Relaxed structures: Cmcm Fe3Al2Si4(010) on R-3m Sb(0001)

4 cells of Fe3Al2Si4(010) on 9 of Sb(0001), with [100] along [10-10]; the film is strained by +3.6% and −2.2% in the plane and −0.8% along its normal. The learned potential PET-MAD placed the film on the substrate, for up to three pairs of terminations. DFT then relaxed up to 6 Å on each side of the interface, with the rest of the substrate held and the rest of the film rigid, and the same atoms of each slab alone.

The interface (32 Al, 48 Fe, 72 Sb and 64 Si atoms), relaxed in r2SCAN+rVV10:
216
Lattice="0 7.4992 0 -19.4834 -3.7496 0 0 0 40.32" pbc="T T F"
Sb -17.318 0.005 7.135
Sb -12.988 0.005 7.135
Sb -8.659 0.005 7.135
Sb -4.329 0.005 7.135
Sb 0.001 0.005 7.135
Sb -15.153 3.755 7.135
Sb -10.823 3.755 7.135
Sb -6.494 3.755 7.135
Sb -2.164 3.755 7.135
Sb -17.316 -2.495 8.637
Sb -12.986 -2.495 8.637
Sb -19.481 1.255 8.637
Sb -15.151 1.255 8.637
Sb -10.821 1.255 8.637
Sb -6.492 1.255 8.637
Sb -2.162 1.255 8.637
Sb -8.656 5.004 8.637
Sb -4.327 5.004 8.637
Sb -19.479 -1.246 10.956
Sb -15.149 -1.246 10.956
Sb -10.819 -1.246 10.956
Sb -6.49 -1.246 10.956
Sb -17.314 2.503 10.956
Sb -12.984 2.503 10.956
Sb -8.654 2.503 10.956
Sb -4.325 2.503 10.956
Sb -2.16 6.253 10.956
Sb -17.319 0 12.446
Sb -12.989 0 12.446
Sb -8.659 0 12.446
Sb -4.33 0 12.446
Sb 0 0 12.446
Sb -15.154 3.75 12.446
Sb -10.824 3.75 12.446
Sb -6.495 3.75 12.446
Sb -2.165 3.75 12.446
Sb -17.319 -2.5 14.708
Sb -12.989 -2.5 14.708
Sb -15.154 1.25 14.708
Sb -10.824 1.25 14.708
Sb -6.495 1.25 14.708
Sb -2.165 1.25 14.708
Sb -8.659 4.999 14.708
Sb -4.33 5 14.708
Sb 0 4.999 14.708
Sb -15.149 -1.264 16.182
Sb -6.478 -1.244 16.232
Sb -17.291 2.508 16.242
Sb -13.024 2.519 16.248
Sb -8.697 2.523 16.25
Sb -4.356 2.499 16.241
Sb -2.158 6.258 16.221
Sb -10.776 -1.221 16.264
Sb -0.048 2.529 16.259
Sb -19.348 -3.682 18.347
Sb -8.609 -0.015 18.345
Sb -2.227 3.728 18.345
Sb -10.953 3.811 18.319
Sb -17.163 -0.25 18.406
Sb -13.128 -0.288 18.431
Sb -15.179 3.633 18.56
Sb -4.548 -0.113 18.693
Sb -6.262 3.646 18.695
Sb -19.397 1.185 19.555
Sb -10.913 1.2 19.564
Sb -8.733 4.967 19.841
Sb -2.115 1.221 19.851
Sb -15.159 1.151 19.992
Sb -17.342 -2.6 20.27
Sb -13.098 4.902 20.319
Sb -6.486 1.274 20.392
Sb -4.338 5.026 20.407
Si -10.553 -1.823 21.625
Si -0.289 1.932 21.627
Si -9.713 1.843 21.717
Si -1.035 5.604 21.728
Si -14.736 -1.833 22.52
Si -4.887 1.841 22.602
Si -5.923 5.593 22.599
Al -2.036 0.095 22.73
Si -15.373 1.777 22.683
Al -8.758 3.849 22.733
Al -8.797 -0.122 22.808
Al -18.593 0.043 22.825
Al -11.672 0.065 22.819
Al -1.99 3.635 22.8
Al -18.652 3.669 22.813
Al -11.62 3.675 22.817
Fe -10.228 -1.912 23.89
Fe -16.35 -0.044 23.909
Fe -13.916 0 23.917
Fe -6.608 -0.046 23.936
Fe -4.178 -0.022 23.932
Fe -10.294 1.844 23.928
Fe -0.565 1.828 23.887
Fe -16.34 3.702 23.885
Fe -13.922 3.719 23.906
Fe -6.599 3.728 23.93
Fe -4.169 3.704 23.933
Fe -0.465 5.582 23.928
Si -17.686 -1.915 24.225
Si -12.599 -1.895 24.231
Si -7.953 1.856 24.235
Si -2.818 5.604 24.239
Si -17.628 1.845 24.256
Si -2.874 1.841 24.331
Si -12.604 1.864 24.265
Si -7.91 5.589 24.334
Si -15.164 -1.907 24.881
Si -5.456 1.845 24.931
Si -5.321 5.593 24.921
Si -15.092 1.846 25.026
Si -10.261 -0.035 25.209
Si -0.517 -0.032 25.214
Si -10.256 3.726 25.213
Si -0.516 3.706 25.21
Si -17.465 -0.038 25.931
Si -12.792 -0.026 25.934
Si -17.459 3.727 25.927
Si -12.796 3.729 25.931
Si -7.731 -0.013 25.954
Si -3.048 -0.044 25.954
Si -7.725 3.707 25.954
Si -3.043 3.736 25.953
Fe -18.79 -1.906 26.286
Fe -11.478 -1.899 26.285
Fe -15.13 -0.055 26.299
Fe -5.388 -0.031 26.304
Fe -18.753 1.848 26.302
Fe -9.047 1.849 26.298
Fe -1.748 1.843 26.316
Fe -11.49 1.853 26.314
Fe -15.131 3.746 26.298
Fe -5.385 3.723 26.305
Fe -9.031 5.595 26.318
Fe -1.72 5.596 26.296
Al -16.516 -1.904 27.376
Al -13.743 -1.9 27.372
Al -16.512 1.846 27.376
Al -13.739 1.849 27.388
Al -6.766 1.846 27.388
Al -4.007 1.847 27.376
Al -6.765 5.597 27.375
Al -4.005 5.595 27.388
Si -10.257 -0.028 27.585
Si -0.515 -0.028 27.585
Si -10.257 3.721 27.585
Si -0.515 3.721 27.585
Si -15.127 -0.029 28.61
Si -5.385 -0.029 28.61
Si -15.127 3.721 28.61
Si -5.385 3.721 28.61
Al -18.648 -1.901 28.836
Al -11.609 -1.903 28.839
Al -18.648 1.848 28.836
Al -11.609 1.846 28.839
Al -8.906 1.848 28.836
Al -1.867 1.846 28.839
Al -8.906 5.598 28.836
Al -1.867 5.596 28.839
Fe -16.346 -1.897 29.871
Fe -13.911 -1.904 29.873
Fe -10.259 -0.03 29.863
Fe -0.518 -0.03 29.863
Fe -13.911 1.845 29.873
Fe -4.169 1.845 29.873
Fe -16.346 1.853 29.871
Fe -6.605 1.853 29.871
Fe -10.259 3.72 29.863
Fe -0.518 3.72 29.863
Fe -6.605 5.603 29.871
Fe -4.169 5.595 29.873
Si -17.683 -0.024 30.231
Si -12.573 -0.028 30.237
Si -7.941 -0.024 30.231
Si -2.831 -0.028 30.237
Si -17.683 3.726 30.231
Si -12.573 3.722 30.237
Si -7.941 3.726 30.231
Si -2.831 3.722 30.237
Si -15.129 -0.025 30.926
Si -5.388 -0.025 30.926
Si -15.129 3.725 30.926
Si -5.388 3.725 30.926
Si -10.26 -1.901 31.491
Si -10.26 1.848 31.491
Si -0.519 1.848 31.491
Si -0.519 5.598 31.491
Si -17.467 -1.898 31.952
Si -12.795 -1.901 31.961
Si -12.795 1.849 31.961
Si -3.053 1.849 31.961
Si -17.467 1.852 31.952
Si -7.725 1.852 31.952
Si -7.725 5.601 31.952
Si -3.053 5.598 31.961
Fe -15.13 -1.899 32.248
Fe -18.747 -0.024 32.212
Fe -11.507 -0.026 32.219
Fe -9.005 -0.024 32.212
Fe -1.765 -0.026 32.219
Fe -15.13 1.851 32.248
Fe -5.388 1.851 32.248
Fe -18.747 3.726 32.212
Fe -11.507 3.724 32.219
Fe -9.005 3.726 32.212
Fe -1.765 3.724 32.219
Fe -5.388 5.601 32.248
Al -16.456 -0.021 33.239
Al -13.805 -0.024 33.241
Al -6.715 -0.021 33.239
Al -4.063 -0.024 33.241
Al -16.456 3.729 33.239
Al -13.805 3.726 33.241
Al -6.715 3.729 33.239
Al -4.063 3.726 33.241

The strained slab of Cmcm Fe3Al2Si4(010) alone (32 Al, 48 Fe and 64 Si atoms), relaxed in r2SCAN+rVV10:
144
Lattice="0 7.4992 0 -19.4834 -3.7496 0 0 0 25.6" pbc="T T F"
Si -10.256 -1.904 6.913
Si -10.316 1.846 6.927
Si -0.526 1.846 6.913
Si -0.456 5.595 6.924
Si -15.014 -1.904 8.095
Al -18.578 -0.034 8.085
Al -11.673 -0.035 8.099
Al -8.909 -0.029 8.098
Al -1.867 -0.031 8.094
Si -15.091 1.845 8.096
Si -4.795 1.845 8.078
Al -18.578 3.725 8.085
Al -11.673 3.726 8.099
Al -8.909 3.722 8.098
Al -1.867 3.721 8.095
Si -5.98 5.596 8.076
Fe -10.259 -1.904 9.314
Fe -16.333 -0.034 9.283
Fe -13.922 -0.028 9.285
Fe -6.621 -0.009 9.262
Fe -4.156 -0.05 9.263
Fe -10.286 1.846 9.318
Fe -0.519 1.846 9.313
Fe -16.333 3.726 9.283
Fe -13.922 3.72 9.286
Fe -6.621 3.702 9.262
Fe -4.156 3.74 9.263
Fe -0.485 5.595 9.32
Si -17.667 -1.904 9.566
Si -12.594 -1.904 9.578
Si -17.649 1.846 9.56
Si -12.602 1.846 9.573
Si -7.983 1.846 9.574
Si -2.809 1.845 9.615
Si -7.965 5.596 9.617
Si -2.788 5.595 9.572
Si -5.466 1.846 10.335
Si -5.306 5.595 10.334
Si -15.154 -1.904 10.402
Si -15.145 1.846 10.408
Si -10.274 -0.029 10.563
Si -0.501 -0.029 10.562
Si -10.274 3.721 10.563
Si -0.5 3.72 10.562
Si -17.454 -0.03 11.287
Si -12.801 -0.028 11.293
Si -7.721 -0.018 11.293
Si -3.053 -0.04 11.292
Si -17.454 3.722 11.287
Si -12.801 3.72 11.293
Si -7.721 3.711 11.293
Si -3.053 3.731 11.292
Fe -18.771 -1.904 11.653
Fe -11.486 -1.904 11.655
Fe -15.127 -0.032 11.681
Fe -5.388 -0.029 11.653
Fe -18.756 1.846 11.653
Fe -11.497 1.846 11.657
Fe -9.038 1.846 11.658
Fe -1.759 1.845 11.655
Fe -15.127 3.723 11.681
Fe -5.388 3.721 11.653
Fe -9.018 5.596 11.655
Fe -1.736 5.595 11.658
Al -4.002 1.845 12.734
Al -6.772 5.596 12.734
Al -16.527 -1.903 12.754
Al -13.733 -1.904 12.751
Al -16.526 1.846 12.753
Al -13.733 1.845 12.752
Al -6.78 1.846 12.752
Al -3.993 5.595 12.753
Si -10.258 -0.029 12.947
Si -0.516 -0.029 12.947
Si -10.258 3.72 12.947
Si -0.516 3.72 12.947
Si -15.128 -0.03 13.972
Si -5.386 -0.03 13.972
Si -15.128 3.72 13.972
Si -5.386 3.72 13.972
Al -18.65 -1.902 14.197
Al -11.611 -1.904 14.2
Al -18.65 1.847 14.197
Al -11.611 1.845 14.2
Al -8.908 1.847 14.197
Al -1.869 1.845 14.2
Al -8.908 5.597 14.197
Al -1.869 5.595 14.2
Fe -16.348 -1.898 15.232
Fe -13.912 -1.905 15.235
Fe -10.261 -0.031 15.224
Fe -0.519 -0.031 15.224
Fe -13.912 1.845 15.235
Fe -4.17 1.844 15.235
Fe -16.348 1.852 15.232
Fe -6.606 1.852 15.232
Fe -10.261 3.719 15.224
Fe -0.519 3.719 15.224
Fe -6.606 5.602 15.232
Fe -4.17 5.594 15.235
Si -17.684 -0.025 15.593
Si -12.574 -0.029 15.599
Si -7.943 -0.025 15.593
Si -2.833 -0.029 15.599
Si -17.684 3.725 15.593
Si -12.574 3.721 15.599
Si -7.943 3.725 15.593
Si -2.833 3.721 15.599
Si -15.131 -0.026 16.288
Si -5.389 -0.026 16.288
Si -15.131 3.724 16.288
Si -5.389 3.724 16.288
Si -10.262 -1.902 16.853
Si -10.262 1.847 16.853
Si -0.52 1.847 16.853
Si -0.52 5.597 16.853
Si -17.468 -1.899 17.314
Si -12.796 -1.902 17.323
Si -12.796 1.848 17.323
Si -3.054 1.848 17.323
Si -17.468 1.851 17.314
Si -7.727 1.851 17.314
Si -7.727 5.6 17.314
Si -3.054 5.597 17.323
Fe -15.131 -1.9 17.61
Fe -18.748 -0.025 17.574
Fe -11.508 -0.027 17.58
Fe -9.007 -0.025 17.574
Fe -1.766 -0.027 17.58
Fe -15.131 1.85 17.61
Fe -5.39 1.85 17.61
Fe -18.748 3.725 17.574
Fe -11.508 3.723 17.58
Fe -9.007 3.725 17.574
Fe -1.766 3.723 17.58
Fe -5.39 5.6 17.61
Al -16.458 -0.022 18.601
Al -13.806 -0.025 18.603
Al -6.716 -0.022 18.601
Al -4.064 -0.025 18.603
Al -16.458 3.728 18.601
Al -13.806 3.725 18.603
Al -6.716 3.728 18.601
Al -4.064 3.725 18.603
